Relaxed crystal structures

BaGa2Te4 (Cccm), relaxed in r2SCAN:
{"group": "Cccm", "cell": {"a": 6.79, "b": 12.167, "c": 12.219}, "sites": [["Ba", "4a", 0, 0, 0.25], ["Ga", "8l", 0.0008, 0.2562, 0], ["Te", "8k", 0.25, 0.25, 0.1662], ["Te", "8l", 0.7596, 0.0838, 0]]}

GaTeI (Pnnm), relaxed in r2SCAN:
{"group": "Pnnm", "cell": {"a": 6.122, "b": 17.721, "c": 4.176}, "sites": [["Ga", "4g", 0.455, 0.3033, 0], ["Te", "4g", 0.2227, 0.1776, 0], ["I", "4g", 0.2202, 0.421, 0]]}

Ba4GaTe5 (C2/m), relaxed in r2SCAN:
{"group": "C2/m", "cell": {"a": 8.879, "b": 23.985, "c": 8.464, "beta": 108.79}, "sites": [["Ba", "4g", 0, 0.3986, 0], ["Ba", "4h", 0, 0.0973, 0.5], ["Ba", "4g", 0, 0.1966, 0], ["Ba", "4h", 0, 0.3068, 0.5], ["Ga", "4i", 0.144, 0, 0.0519], ["Te", "4i", 0.2425, 0, 0.7829], ["Te", "8j", 0.2462, 0.092, 0.2416], ["Te", "8j", 0.2463, 0.2022, 0.7435]]}

Ra4GaTe5 (C2/m), relaxed in r2SCAN:
{"group": "C2/m", "cell": {"a": 9.135, "b": 24.456, "c": 8.689, "beta": 108.76}, "sites": [["Ra", "4g", 0, 0.3988, 0], ["Ra", "4h", 0, 0.0967, 0.5], ["Ra", "4g", 0, 0.1958, 0], ["Ra", "4h", 0, 0.3084, 0.5], ["Ga", "4i", 0.1405, 0, 0.0525], ["Te", "4i", 0.2372, 0, 0.7901], ["Te", "8j", 0.2443, 0.0899, 0.2391], ["Te", "8j", 0.2457, 0.2026, 0.7424]]}

Ga6Te7I4 (Imm2), relaxed in r2SCAN:
{"group": "Imm2", "cell": {"a": 4.174, "b": 21.322, "c": 17.603}, "sites": [["Te", "2a", 0, 0, 0], ["Ga", "4d", 0, 0.0949, 0.0881], ["Te", "4d", 0.5, 0.0977, 0.1847], ["Ga", "4d", 0.5, 0.2102, 0.2501], ["Te", "4d", 0, 0.2017, 0.3449], ["Ga", "4d", 0, 0.314, 0.4148], ["Te", "4d", 0.5, 0.2984, 0.5076], ["I", "4d", 0.5, 0.3025, 0.1625], ["I", "4d", 0, 0.4075, 0.3303]]}

Ga7Te8I5 (Pm), relaxed in r2SCAN:
{"group": "Pm", "cell": {"a": 17.699, "b": 4.177, "c": 16.117, "beta": 119.54}, "sites": [["Te", "1a", 0, 0, 0], ["Ga", "1a", 0.9876, 0, 0.1501], ["Te", "1b", 0.895, 0.5, 0.156], ["Ga", "1b", 0.912, 0.5, 0.3284], ["Te", "1a", 0.8114, 0, 0.3147], ["Ga", "1a", 0.8127, 0, 0.481], ["Te", "1b", 0.7073, 0.5, 0.4504], ["I", "1b", 0.0614, 0.5, 0.4703], ["I", "1a", 0.9567, 0, 0.6296], ["Ga", "1b", 0.6911, 0.5, 0.6057], ["Te", "1a", 0.5956, 0, 0.6034], ["Ga", "1a", 0.4565, 0, 0.4288], ["Te", "1b", 0.37, 0.5, 0.4441], ["Ga", "1b", 0.2202, 0.5, 0.2764], ["Te", "1a", 0.1435, 0, 0.3077], ["I", "1a", 0.4823, 0, 0.2897], ["I", "1b", 0.2364, 0.5, 0.1316], ["Te", "1b", 0.8406, 0.5, 0.7625], ["Ga", "1a", 0.8398, 0, 0.8688], ["I", "1a", 0.714, 0, 0.901]]}
